Relaxed structures from a DFT study of Mg at the Σ17 (410)[001] symmetric tilt grain boundary in fcc Cu

They can include metastable forms and reference structures, such as a clean host or a free molecule. Learned potentials proposed many of the starting structures, and made any amorphous part.

A periodic cell (Cu161Mg), relaxed in r2SCAN with the first 27 atoms held:
162
Lattice="5.3635 -7.3714 0 5.3635 7.3714 0 0 0 23.923" pbc="T T T"
Cu 3.576 -4.219 0
Cu 7.151 -4.219 0
Cu 1.788 -2.368 0
Cu 5.363 -2.368 0
Cu 8.939 -2.368 0
Cu 3.576 -0.563 0
Cu 7.151 -0.563 0
Cu 5.363 3.152 0
Cu 5.363 6.808 0
Cu 5.363 -5.794 1.153
Cu 3.576 1.577 1.153
Cu 7.151 1.577 1.153
Cu 1.788 -0.205 1.53
Cu 5.363 -0.205 1.53
Cu 8.939 -0.205 1.53
Cu 3.576 -2.046 1.851
Cu 7.151 -2.046 1.851
Cu 5.363 5.325 1.851
Cu 3.576 -2.046 22.072
Cu 7.151 -2.046 22.072
Cu 5.363 5.325 22.072
Cu 1.788 -0.205 22.393
Cu 5.363 -0.205 22.393
Cu 8.939 -0.205 22.393
Cu 5.363 -5.794 22.77
Cu 3.576 1.577 22.77
Cu 7.151 1.577 22.77
Cu 5.364 -3.663 2.191
Cu 3.576 3.709 2.189
Cu 7.151 3.709 2.189
Cu 1.788 2.004 2.732
Cu 5.364 2.004 2.73
Cu 8.94 2.005 2.731
Cu 5.365 -7.178 3.2
Cu 3.576 0.189 3.199
Cu 7.153 0.189 3.199
Cu 1.79 -1.552 3.605
Cu 5.366 -1.555 3.601
Cu 8.942 -1.552 3.605
Cu 3.574 -3.255 4.016
Cu 7.156 -3.256 4.016
Cu 5.365 4.119 4.014
Cu 5.365 -4.971 4.433
Cu 3.582 2.398 4.427
Cu 7.15 2.398 4.427
Cu 1.793 0.649 4.886
Cu 5.367 0.638 4.881
Cu 8.94 0.649 4.886
Cu 3.58 -1.105 5.342
Cu 7.156 -1.105 5.342
Cu 5.368 6.277 5.338
Cu 5.368 -2.827 5.75
Cu 3.587 4.545 5.761
Cu 7.15 4.546 5.761
Cu 3.565 -4.553 6.169
Cu 7.172 -4.554 6.169
Cu 5.369 2.814 6.164
Cu 5.369 -6.273 6.606
Cu 3.598 1.082 6.596
Cu 7.14 1.082 6.596
Cu 1.797 -0.647 7.05
Cu 8.945 -0.647 7.049
Cu 5.371 -0.678 7.065
Cu 3.57 -2.413 7.505
Cu 7.173 -2.414 7.504
Cu 5.371 4.975 7.497
Cu 5.371 -4.118 7.871
Cu 3.624 3.249 7.916
Cu 7.12 3.248 7.916
Cu 1.833 1.547 8.326
Cu 5.371 1.525 8.344
Cu 8.909 1.546 8.327
Cu 5.373 7.198 8.746
Cu 3.591 -0.224 8.755
Cu 7.155 -0.225 8.755
Cu 5.373 -2.078 9.232
Cu 1.768 -1.965 9.201
Cu 8.979 -1.966 9.201
Cu 3.438 -3.678 9.72
Cu 7.305 -3.679 9.715
Cu 5.374 3.668 9.774
Cu 3.61 2.006 10.104
Cu 7.136 2.003 10.104
Mg 5.372 -5.188 10.178
Cu 5.374 0.159 10.426
Cu 1.815 0.192 10.452
Cu 8.933 0.19 10.454
Cu 3.6 -1.607 10.827
Cu 7.149 -1.609 10.826
Cu 5.373 5.82 10.811
Cu 3.629 4.234 11.94
Cu 7.116 4.235 11.935
Cu 5.373 -6.825 12.003
Cu 3.604 0.543 11.975
Cu 7.142 0.541 11.975
Cu 5.373 2.349 11.973
Cu 1.879 2.393 12.012
Cu 8.863 2.392 12.014
Cu 5.369 -3.138 12.189
Cu 3.548 -1.588 13.136
Cu 7.195 -1.59 13.136
Cu 5.373 5.778 13.125
Cu 1.805 0.209 13.507
Cu 5.372 0.171 13.514
Cu 8.939 0.207 13.507
Cu 5.372 -5.306 13.81
Cu 3.608 2.017 13.847
Cu 7.136 2.016 13.848
Cu 3.557 -3.717 14.196
Cu 7.184 -3.718 14.195
Cu 5.371 3.651 14.173
Cu 1.78 -2.005 14.727
Cu 5.371 -2.025 14.704
Cu 8.963 -2.006 14.726
Cu 3.581 -0.208 15.188
Cu 7.16 -0.209 15.188
Cu 5.371 7.183 15.173
Cu 1.795 1.544 15.59
Cu 5.37 1.532 15.601
Cu 8.945 1.543 15.59
Cu 5.37 -4.131 16.001
Cu 3.59 3.242 16.005
Cu 7.151 3.242 16.005
Cu 3.579 -2.411 16.415
Cu 7.16 -2.412 16.415
Cu 5.37 4.964 16.422
Cu 1.79 -0.653 16.875
Cu 5.369 -0.664 16.871
Cu 8.948 -0.654 16.874
Cu 5.368 -6.279 17.326
Cu 3.58 1.089 17.33
Cu 7.157 1.089 17.329
Cu 3.579 -4.553 17.75
Cu 7.157 -4.553 17.75
Cu 5.369 2.817 17.755
Cu 5.367 -2.832 18.155
Cu 3.579 4.541 18.159
Cu 7.155 4.542 18.159
Cu 3.579 -1.102 18.581
Cu 7.155 -1.102 18.581
Cu 5.367 6.272 18.584
Cu 1.79 0.648 19.039
Cu 5.367 0.645 19.037
Cu 8.942 0.648 19.038
Cu 5.365 -4.971 19.495
Cu 3.577 2.4 19.495
Cu 7.154 2.4 19.496
Cu 3.578 -3.253 19.906
Cu 7.152 -3.253 19.906
Cu 5.365 4.119 19.906
Cu 1.789 -1.553 20.316
Cu 5.365 -1.554 20.314
Cu 8.94 -1.553 20.316
Cu 5.364 -7.181 20.725
Cu 3.577 0.19 20.723
Cu 7.152 0.19 20.724
Cu 1.788 2.006 21.193
Cu 5.364 2.006 21.192
Cu 8.94 2.006 21.193
Cu 5.364 -3.661 21.733
Cu 3.576 3.71 21.732
Cu 7.152 3.71 21.733

A periodic cell (Cu161Mg), relaxed in r2SCAN with the first 27 atoms held:
162
Lattice="5.3635 -7.3714 0 5.3635 7.3714 0 0 0 23.923" pbc="T T T"
Cu 3.576 -4.219 0
Cu 7.151 -4.219 0
Cu 1.788 -2.368 0
Cu 5.363 -2.368 0
Cu 8.939 -2.368 0
Cu 3.576 -0.563 0
Cu 7.151 -0.563 0
Cu 5.363 3.152 0
Cu 5.363 6.808 0
Cu 5.363 -5.794 1.153
Cu 3.576 1.577 1.153
Cu 7.151 1.577 1.153
Cu 1.788 -0.205 1.53
Cu 5.363 -0.205 1.53
Cu 8.939 -0.205 1.53
Cu 3.576 -2.046 1.851
Cu 7.151 -2.046 1.851
Cu 5.363 5.325 1.851
Cu 3.576 -2.046 22.072
Cu 7.151 -2.046 22.072
Cu 5.363 5.325 22.072
Cu 1.788 -0.205 22.393
Cu 5.363 -0.205 22.393
Cu 8.939 -0.205 22.393
Cu 5.363 -5.794 22.77
Cu 3.576 1.577 22.77
Cu 7.151 1.577 22.77
Cu 5.364 -3.662 2.189
Cu 3.577 3.71 2.188
Cu 7.151 3.71 2.188
Cu 1.788 2.005 2.729
Cu 5.364 2.006 2.728
Cu 8.94 2.005 2.729
Cu 5.365 -7.181 3.2
Cu 3.576 0.19 3.199
Cu 7.153 0.19 3.199
Cu 1.788 -1.553 3.605
Cu 5.366 -1.553 3.603
Cu 8.944 -1.553 3.605
Cu 3.575 -3.254 4.013
Cu 7.156 -3.254 4.013
Cu 5.365 4.118 4.016
Cu 5.366 -4.972 4.426
Cu 3.58 2.401 4.425
Cu 7.152 2.401 4.424
Cu 1.791 0.646 4.886
Cu 5.367 0.646 4.879
Cu 8.942 0.646 4.885
Cu 3.576 -1.104 5.339
Cu 7.161 -1.104 5.339
Cu 5.368 6.271 5.344
Cu 5.369 -2.83 5.75
Cu 3.585 4.544 5.764
Cu 7.153 4.544 5.764
Cu 3.576 -4.551 6.162
Cu 7.162 -4.552 6.162
Cu 5.369 2.819 6.169
Cu 5.369 -6.28 6.596
Cu 3.587 1.09 6.59
Cu 7.152 1.09 6.59
Cu 5.371 -0.669 7.035
Cu 1.795 -0.655 7.058
Cu 8.946 -0.655 7.059
Cu 3.583 -2.416 7.502
Cu 7.161 -2.416 7.502
Cu 5.372 4.967 7.511
Cu 5.372 -4.116 7.891
Cu 3.592 3.243 7.916
Cu 7.152 3.243 7.916
Cu 5.371 1.532 8.331
Cu 1.805 1.554 8.315
Cu 8.937 1.554 8.314
Cu 3.614 -0.215 8.725
Cu 7.131 -0.214 8.725
Cu 5.373 7.18 8.758
Cu 1.803 -2.016 9.205
Cu 5.374 -2.026 9.216
Cu 8.946 -2.016 9.206
Cu 3.567 -3.714 9.741
Cu 7.18 -3.713 9.742
Cu 5.373 3.634 9.734
Cu 5.373 -5.287 10.043
Cu 3.595 2.031 10.092
Cu 7.152 2.03 10.092
Cu 1.841 0.201 10.355
Cu 5.374 0.192 10.442
Cu 8.908 0.201 10.354
Cu 3.589 -1.589 10.805
Cu 7.161 -1.587 10.804
Cu 5.376 5.746 10.789
Mg 5.373 -6.785 11.96
Cu 5.373 -3.182 11.968
Cu 3.559 0.556 11.958
Cu 7.188 0.557 11.958
Cu 1.848 2.421 11.959
Cu 5.372 2.361 11.959
Cu 8.897 2.42 11.96
Cu 3.614 4.247 11.955
Cu 7.13 4.245 11.961
Cu 3.585 -1.59 13.115
Cu 7.162 -1.59 13.115
Cu 5.371 5.741 13.129
Cu 5.373 0.191 13.474
Cu 1.839 0.203 13.564
Cu 8.904 0.202 13.565
Cu 3.594 2.029 13.826
Cu 7.149 2.029 13.826
Cu 5.371 -5.289 13.877
Cu 3.563 -3.716 14.179
Cu 7.179 -3.716 14.179
Cu 5.371 3.632 14.188
Cu 1.798 -2.016 14.715
Cu 5.372 -2.028 14.702
Cu 8.943 -2.017 14.716
Cu 3.613 -0.216 15.194
Cu 7.128 -0.216 15.194
Cu 5.371 7.179 15.159
Cu 5.37 1.53 15.589
Cu 1.804 1.552 15.607
Cu 8.936 1.552 15.608
Cu 5.37 -4.118 16.029
Cu 3.59 3.24 16.003
Cu 7.15 3.241 16.003
Cu 3.581 -2.417 16.417
Cu 7.158 -2.416 16.418
Cu 5.37 4.967 16.41
Cu 1.793 -0.655 16.863
Cu 5.369 -0.67 16.886
Cu 8.945 -0.655 16.863
Cu 5.368 -6.282 17.324
Cu 3.585 1.088 17.331
Cu 7.15 1.088 17.331
Cu 3.575 -4.552 17.759
Cu 7.161 -4.551 17.759
Cu 5.368 2.819 17.752
Cu 5.367 -2.831 18.171
Cu 3.583 4.543 18.156
Cu 7.151 4.543 18.156
Cu 3.575 -1.104 18.583
Cu 7.159 -1.104 18.582
Cu 5.367 6.272 18.577
Cu 1.791 0.646 19.035
Cu 5.367 0.645 19.041
Cu 8.942 0.646 19.036
Cu 5.365 -4.973 19.496
Cu 3.579 2.4 19.497
Cu 7.151 2.4 19.498
Cu 3.574 -3.253 19.909
Cu 7.156 -3.253 19.909
Cu 5.365 4.119 19.906
Cu 1.787 -1.553 20.316
Cu 5.365 -1.553 20.317
Cu 8.942 -1.553 20.315
Cu 5.365 -7.181 20.723
Cu 3.576 0.19 20.724
Cu 7.154 0.19 20.724
Cu 1.789 2.005 21.193
Cu 5.364 2.006 21.194
Cu 8.94 2.005 21.193
Cu 5.364 -3.662 21.732
Cu 3.576 3.71 21.733
Cu 7.151 3.71 21.733

A slab (Cu161Mg), relaxed in r2SCAN with the first 27 atoms held:
162
Lattice="5.3635 -7.3714 0 5.3635 7.3714 0 0 0 35.94" pbc="T T F"
Cu 3.577 -2.036 16.774
Cu 7.152 -2.036 16.774
Cu 5.364 5.335 16.774
Cu 1.789 -0.191 17.088
Cu 5.364 -0.191 17.088
Cu 8.94 -0.191 17.088
Cu 5.364 -5.777 17.466
Cu 3.577 1.594 17.466
Cu 7.152 1.594 17.466
Cu 3.577 -4.198 18.611
Cu 7.152 -4.198 18.611
Cu 1.789 -2.352 18.621
Cu 5.364 -2.352 18.621
Cu 8.94 -2.352 18.621
Cu 3.577 -0.542 18.62
Cu 7.152 -0.542 18.62
Cu 5.364 3.173 18.611
Cu 5.364 6.829 18.62
Cu 5.364 -5.769 19.77
Cu 3.577 1.602 19.77
Cu 7.152 1.602 19.77
Cu 1.789 -0.186 20.148
Cu 5.364 -0.186 20.148
Cu 8.94 -0.186 20.148
Cu 3.577 -2.028 20.471
Cu 7.152 -2.028 20.471
Cu 5.364 5.343 20.471
Cu 5.374 -6.651 6.476
Cu 3.587 0.721 6.476
Cu 7.162 0.721 6.475
Cu 1.799 2.409 6.863
Cu 5.375 2.409 6.863
Cu 8.95 2.409 6.863
Cu 5.374 -3.243 7.258
Cu 3.586 4.129 7.258
Cu 7.162 4.129 7.257
Cu 3.587 -1.517 7.62
Cu 7.162 -1.517 7.619
Cu 5.375 5.854 7.62
Cu 1.798 0.188 8.034
Cu 5.374 0.189 8.034
Cu 8.95 0.189 8.034
Cu 5.374 -5.395 8.532
Cu 3.586 1.977 8.532
Cu 7.162 1.977 8.532
Cu 3.587 -3.641 8.949
Cu 7.162 -3.641 8.949
Cu 5.375 3.73 8.949
Cu 1.8 -1.916 9.368
Cu 5.376 -1.916 9.368
Cu 8.951 -1.916 9.369
Cu 3.587 -0.195 9.807
Cu 7.162 -0.196 9.807
Cu 5.374 7.176 9.807
Cu 1.798 1.533 10.247
Cu 5.374 1.533 10.247
Cu 8.95 1.534 10.247
Cu 5.375 -4.102 10.68
Cu 3.587 3.27 10.68
Cu 7.163 3.27 10.68
Cu 3.586 -2.369 11.111
Cu 7.162 -2.37 11.112
Cu 5.374 5.002 11.111
Cu 1.797 -0.636 11.545
Cu 5.373 -0.636 11.545
Cu 8.948 -0.636 11.546
Cu 5.371 -6.27 11.992
Cu 3.583 1.101 11.991
Cu 7.159 1.101 11.992
Cu 3.583 -4.54 12.422
Cu 7.158 -4.54 12.422
Cu 5.371 2.831 12.422
Cu 5.369 -2.813 12.843
Cu 3.582 4.559 12.843
Cu 7.157 4.559 12.843
Cu 3.581 -1.081 13.275
Cu 7.156 -1.081 13.275
Cu 5.369 6.29 13.275
Cu 1.792 0.662 13.717
Cu 5.368 0.662 13.718
Cu 8.943 0.663 13.718
Cu 5.368 -4.96 14.173
Cu 3.58 2.411 14.173
Cu 7.156 2.411 14.174
Cu 3.579 -3.241 14.592
Cu 7.154 -3.24 14.591
Cu 5.367 4.131 14.591
Cu 1.791 -1.539 15.008
Cu 5.366 -1.539 15.008
Cu 8.942 -1.538 15.008
Cu 5.366 -7.165 15.417
Cu 3.578 0.206 15.417
Cu 7.154 0.206 15.417
Cu 1.79 2.018 15.879
Cu 5.366 2.018 15.879
Cu 8.941 2.018 15.88
Cu 5.366 -3.649 16.42
Cu 3.577 3.723 16.42
Cu 7.153 3.723 16.421
Cu 5.364 -3.642 20.821
Cu 3.578 3.729 20.821
Cu 7.152 3.73 20.82
Cu 1.79 2.023 21.357
Cu 5.365 2.021 21.36
Cu 8.94 2.021 21.359
Cu 5.364 -7.159 21.821
Cu 3.578 0.212 21.82
Cu 7.153 0.211 21.817
Cu 1.789 -1.531 22.238
Cu 5.365 -1.532 22.233
Cu 8.941 -1.533 22.233
Cu 3.576 -3.234 22.647
Cu 7.152 -3.234 22.646
Cu 5.366 4.137 22.648
Cu 5.363 -4.951 23.062
Cu 3.579 2.42 23.062
Cu 7.153 2.418 23.06
Cu 1.791 0.672 23.515
Cu 5.369 0.667 23.521
Cu 8.938 0.668 23.522
Cu 3.583 -1.075 23.969
Cu 7.155 -1.074 23.966
Cu 5.364 6.296 23.97
Cu 5.368 -2.803 24.4
Cu 3.581 4.569 24.399
Cu 7.157 4.562 24.403
Cu 3.576 -4.527 24.814
Cu 7.157 -4.523 24.812
Cu 5.374 2.844 24.813
Cu 5.366 -6.256 25.237
Cu 3.585 1.115 25.237
Cu 7.158 1.114 25.25
Cu 1.795 -0.636 25.684
Cu 5.376 -0.628 25.708
Cu 8.941 -0.629 25.708
Cu 3.58 -2.365 26.143
Cu 7.158 -2.354 26.142
Cu 5.374 5.006 26.143
Cu 5.364 -4.08 26.558
Cu 3.589 3.291 26.558
Cu 7.159 3.288 26.585
Cu 1.794 1.558 26.958
Cu 5.37 1.574 26.978
Cu 8.947 1.574 26.978
Cu 3.573 -0.18 27.389
Cu 7.159 -0.194 27.446
Cu 5.38 7.191 27.39
Cu 1.795 -1.977 27.913
Cu 5.38 -1.97 27.913
Cu 8.936 -1.97 27.913
Cu 3.588 -3.684 28.332
Cu 7.158 -3.695 28.27
Cu 5.365 3.686 28.332
Cu 5.397 -5.384 28.67
Cu 3.555 1.988 28.67
Cu 7.159 1.952 28.693
Cu 1.795 0.248 29.067
Cu 5.325 0.29 29.059
Cu 8.993 0.289 29.059
Cu 3.602 -1.431 29.458
Cu 5.352 5.938 29.458
Mg 7.159 -1.498 29.81

A slab (Cu161Mg), relaxed in r2SCAN with the first 27 atoms held:
162
Lattice="5.3635 -7.3714 0 5.3635 7.3714 0 0 0 35.94" pbc="T T F"
Cu 3.577 -2.036 16.774
Cu 7.152 -2.036 16.774
Cu 5.364 5.335 16.774
Cu 1.789 -0.191 17.088
Cu 5.364 -0.191 17.088
Cu 8.94 -0.191 17.088
Cu 5.364 -5.777 17.466
Cu 3.577 1.594 17.466
Cu 7.152 1.594 17.466
Cu 3.577 -4.198 18.611
Cu 7.152 -4.198 18.611
Cu 1.789 -2.352 18.621
Cu 5.364 -2.352 18.621
Cu 8.94 -2.352 18.621
Cu 3.577 -0.542 18.62
Cu 7.152 -0.542 18.62
Cu 5.364 3.173 18.611
Cu 5.364 6.829 18.62
Cu 5.364 -5.769 19.77
Cu 3.577 1.602 19.77
Cu 7.152 1.602 19.77
Cu 1.789 -0.186 20.148
Cu 5.364 -0.186 20.148
Cu 8.94 -0.186 20.148
Cu 3.577 -2.028 20.471
Cu 7.152 -2.028 20.471
Cu 5.364 5.343 20.471
Cu 5.374 -6.591 6.456
Cu 3.614 0.665 6.472
Cu 7.137 0.664 6.471
Mg 5.376 -3.122 6.839
Cu 1.882 2.353 6.854
Cu 5.376 2.386 6.858
Cu 8.867 2.354 6.853
Cu 3.59 4.125 7.249
Cu 7.158 4.127 7.249
Cu 5.374 5.87 7.616
Cu 3.5 -1.479 7.673
Cu 7.251 -1.479 7.673
Cu 5.376 0.143 8.036
Cu 1.771 0.208 8.051
Cu 8.978 0.21 8.052
Cu 5.374 -5.353 8.503
Cu 3.609 1.957 8.538
Cu 7.141 1.958 8.538
Cu 3.582 -3.64 8.921
Cu 7.166 -3.639 8.921
Cu 5.375 3.725 8.94
Cu 1.773 -1.919 9.388
Cu 5.375 -1.934 9.353
Cu 8.978 -1.92 9.387
Cu 3.58 -0.197 9.828
Cu 7.169 -0.197 9.829
Cu 5.374 7.191 9.818
Cu 1.795 1.546 10.238
Cu 8.952 1.545 10.239
Cu 5.374 1.522 10.252
Cu 5.374 -4.097 10.658
Cu 3.591 3.265 10.678
Cu 7.157 3.265 10.678
Cu 3.582 -2.375 11.1
Cu 7.164 -2.374 11.101
Cu 5.374 4.999 11.123
Cu 5.372 -0.641 11.549
Cu 1.791 -0.629 11.553
Cu 8.953 -0.63 11.553
Cu 5.371 -6.261 11.995
Cu 3.579 1.103 11.996
Cu 7.162 1.102 11.996
Cu 3.584 -4.539 12.418
Cu 7.156 -4.539 12.418
Cu 5.37 2.829 12.424
Cu 5.369 -2.816 12.835
Cu 3.579 4.558 12.841
Cu 7.16 4.559 12.842
Cu 3.58 -1.083 13.271
Cu 7.157 -1.083 13.271
Cu 5.369 6.293 13.28
Cu 1.791 0.665 13.722
Cu 5.367 0.663 13.717
Cu 8.944 0.665 13.722
Cu 5.367 -4.957 14.176
Cu 3.579 2.413 14.173
Cu 7.157 2.413 14.174
Cu 3.581 -3.24 14.59
Cu 7.153 -3.24 14.59
Cu 5.367 4.132 14.589
Cu 1.792 -1.539 15.008
Cu 5.367 -1.539 15.005
Cu 8.941 -1.538 15.008
Cu 5.366 -7.164 15.419
Cu 3.579 0.206 15.416
Cu 7.153 0.206 15.416
Cu 1.79 2.019 15.881
Cu 5.366 2.019 15.88
Cu 8.941 2.02 15.882
Cu 5.365 -3.648 16.422
Cu 3.577 3.723 16.42
Cu 7.152 3.723 16.42
Cu 5.365 -3.642 20.821
Cu 3.577 3.729 20.822
Cu 7.152 3.729 20.822
Cu 1.789 2.025 21.355
Cu 5.365 2.024 21.356
Cu 8.94 2.025 21.355
Cu 5.365 -7.159 21.819
Cu 3.577 0.213 21.819
Cu 7.153 0.213 21.819
Cu 1.789 -1.532 22.235
Cu 5.365 -1.533 22.236
Cu 8.94 -1.532 22.235
Cu 3.577 -3.234 22.648
Cu 7.152 -3.234 22.648
Cu 5.364 4.137 22.648
Cu 5.365 -4.951 23.063
Cu 3.577 2.42 23.063
Cu 7.153 2.42 23.063
Cu 1.791 0.673 23.514
Cu 5.366 0.672 23.514
Cu 8.942 0.673 23.514
Cu 3.579 -1.073 23.967
Cu 7.155 -1.073 23.967
Cu 5.367 6.298 23.966
Cu 5.369 -2.805 24.403
Cu 3.581 4.566 24.403
Cu 7.156 4.566 24.402
Cu 3.582 -4.526 24.815
Cu 7.157 -4.526 24.815
Cu 5.37 2.845 24.815
Cu 5.37 -6.254 25.242
Cu 3.582 1.118 25.242
Cu 7.158 1.118 25.242
Cu 1.794 -0.625 25.691
Cu 5.37 -0.625 25.691
Cu 8.946 -0.625 25.691
Cu 3.582 -2.362 26.14
Cu 7.158 -2.362 26.14
Cu 5.37 5.01 26.14
Cu 5.371 -4.08 26.572
Cu 3.583 3.291 26.572
Cu 7.158 3.291 26.572
Cu 1.794 1.573 26.98
Cu 5.37 1.573 26.98
Cu 8.945 1.573 26.98
Cu 3.582 -0.178 27.396
Cu 7.158 -0.179 27.396
Cu 5.37 7.193 27.397
Cu 1.794 -1.971 27.903
Cu 5.369 -1.971 27.902
Cu 8.945 -1.971 27.903
Cu 3.582 -3.68 28.322
Cu 7.158 -3.68 28.322
Cu 5.37 3.692 28.322
Cu 5.369 -5.404 28.678
Cu 3.581 1.968 28.678
Cu 7.157 1.967 28.678
Cu 1.794 0.254 29.067
Cu 5.37 0.254 29.067
Cu 8.946 0.254 29.067
Cu 3.582 -1.432 29.455
Cu 7.158 -1.432 29.455
Cu 5.37 5.939 29.456

A slab (Cu162Mg), relaxed in r2SCAN with the first 27 atoms held:
163
Lattice="5.3635 -7.3714 0 5.3635 7.3714 0 0 0 35.94" pbc="T T F"
Cu 3.577 -2.036 16.774
Cu 7.152 -2.036 16.774
Cu 5.364 5.335 16.774
Cu 1.789 -0.191 17.088
Cu 5.364 -0.191 17.088
Cu 8.94 -0.191 17.088
Cu 5.364 -5.777 17.466
Cu 3.577 1.594 17.466
Cu 7.152 1.594 17.466
Cu 3.577 -4.198 18.611
Cu 7.152 -4.198 18.611
Cu 1.789 -2.352 18.621
Cu 5.364 -2.352 18.621
Cu 8.94 -2.352 18.621
Cu 3.577 -0.542 18.62
Cu 7.152 -0.542 18.62
Cu 5.364 3.173 18.611
Cu 5.364 6.829 18.62
Cu 5.364 -5.769 19.77
Cu 3.577 1.602 19.77
Cu 7.152 1.602 19.77
Cu 1.789 -0.186 20.148
Cu 5.364 -0.186 20.148
Cu 8.94 -0.186 20.148
Cu 3.577 -2.028 20.471
Cu 7.152 -2.028 20.471
Cu 5.364 5.343 20.471
Mg 5.371 -1.074 5.73
Cu 5.374 -6.638 6.476
Cu 3.534 0.724 6.473
Cu 7.215 0.722 6.471
Cu 5.375 2.377 6.83
Cu 3.603 -4.937 6.858
Cu 1.783 2.434 6.86
Cu 5.374 -3.233 7.25
Cu 3.6 4.111 7.242
Cu 7.147 4.112 7.241
Cu 3.542 -1.527 7.591
Cu 7.206 -1.527 7.591
Cu 5.374 5.855 7.619
Cu 5.375 0.21 8.045
Cu 1.777 0.202 8.053
Cu 8.971 0.203 8.053
Cu 5.374 -5.386 8.543
Cu 3.578 1.983 8.539
Cu 7.172 1.983 8.537
Cu 5.375 3.715 8.933
Cu 3.582 -3.637 8.957
Cu 7.165 -3.637 8.955
Cu 1.791 -1.923 9.367
Cu 5.375 -1.913 9.378
Cu 8.959 -1.924 9.366
Cu 3.583 -0.201 9.794
Cu 7.166 -0.202 9.796
Cu 5.374 7.172 9.821
Cu 5.374 1.529 10.241
Cu 1.798 1.535 10.253
Cu 8.949 1.534 10.253
Cu 5.373 -4.096 10.678
Cu 3.59 3.271 10.687
Cu 7.157 3.27 10.687
Cu 3.58 -2.367 11.112
Cu 7.165 -2.367 11.113
Cu 5.373 4.995 11.113
Cu 1.797 -0.637 11.545
Cu 8.947 -0.638 11.544
Cu 5.371 -0.634 11.553
Cu 5.371 -6.266 11.995
Cu 3.583 1.098 11.987
Cu 7.157 1.097 11.986
Cu 3.581 -4.538 12.422
Cu 7.159 -4.538 12.422
Cu 5.37 2.827 12.422
Cu 5.369 -2.812 12.841
Cu 3.583 4.558 12.848
Cu 7.156 4.56 12.849
Cu 3.579 -1.081 13.276
Cu 7.158 -1.081 13.275
Cu 5.368 6.292 13.27
Cu 1.792 0.664 13.717
Cu 5.368 0.663 13.724
Cu 8.943 0.664 13.718
Cu 5.368 -4.958 14.174
Cu 3.58 2.41 14.17
Cu 7.156 2.41 14.17
Cu 3.58 -3.24 14.591
Cu 7.153 -3.24 14.591
Cu 5.366 4.131 14.59
Cu 1.79 -1.537 15.009
Cu 5.367 -1.538 15.006
Cu 8.943 -1.537 15.009
Cu 5.366 -7.164 15.416
Cu 3.578 0.207 15.418
Cu 7.154 0.207 15.417
Cu 1.79 2.018 15.879
Cu 5.366 2.021 15.883
Cu 8.941 2.018 15.879
Cu 5.365 -3.648 16.422
Cu 3.576 3.722 16.418
Cu 7.154 3.722 16.417
Cu 5.365 -3.642 20.821
Cu 3.577 3.729 20.822
Cu 7.152 3.729 20.822
Cu 1.79 2.025 21.355
Cu 5.365 2.024 21.356
Cu 8.94 2.025 21.355
Cu 5.365 -7.158 21.819
Cu 3.577 0.213 21.818
Cu 7.152 0.213 21.818
Cu 1.79 -1.532 22.235
Cu 5.365 -1.533 22.235
Cu 8.94 -1.532 22.236
Cu 3.577 -3.234 22.648
Cu 7.152 -3.234 22.648
Cu 5.365 4.138 22.649
Cu 5.366 -4.951 23.062
Cu 3.578 2.42 23.064
Cu 7.153 2.42 23.063
Cu 1.792 0.673 23.513
Cu 5.367 0.672 23.514
Cu 8.942 0.673 23.513
Cu 3.58 -1.073 23.966
Cu 7.155 -1.073 23.967
Cu 5.368 6.299 23.966
Cu 5.369 -2.805 24.403
Cu 3.581 4.566 24.403
Cu 7.157 4.566 24.402
Cu 3.582 -4.526 24.815
Cu 7.158 -4.527 24.815
Cu 5.37 2.845 24.815
Cu 5.37 -6.254 25.241
Cu 3.583 1.117 25.242
Cu 7.158 1.118 25.242
Cu 1.795 -0.625 25.69
Cu 5.37 -0.625 25.691
Cu 8.946 -0.625 25.69
Cu 3.584 -2.362 26.139
Cu 7.158 -2.362 26.139
Cu 5.371 5.01 26.139
Cu 5.371 -4.08 26.572
Cu 3.583 3.291 26.572
Cu 7.159 3.291 26.572
Cu 1.794 1.573 26.98
Cu 5.37 1.573 26.98
Cu 8.946 1.573 26.979
Cu 3.582 -0.179 27.396
Cu 7.158 -0.179 27.396
Cu 5.371 7.193 27.396
Cu 1.795 -1.971 27.901
Cu 5.37 -1.971 27.902
Cu 8.946 -1.972 27.901
Cu 3.583 -3.68 28.321
Cu 7.158 -3.68 28.322
Cu 5.371 3.691 28.321
Cu 5.37 -5.404 28.677
Cu 3.582 1.968 28.678
Cu 7.158 1.967 28.677
Cu 1.795 0.254 29.066
Cu 5.371 0.253 29.067
Cu 8.946 0.253 29.066
Cu 3.583 -1.433 29.455
Cu 7.158 -1.433 29.454
Cu 5.371 5.938 29.453
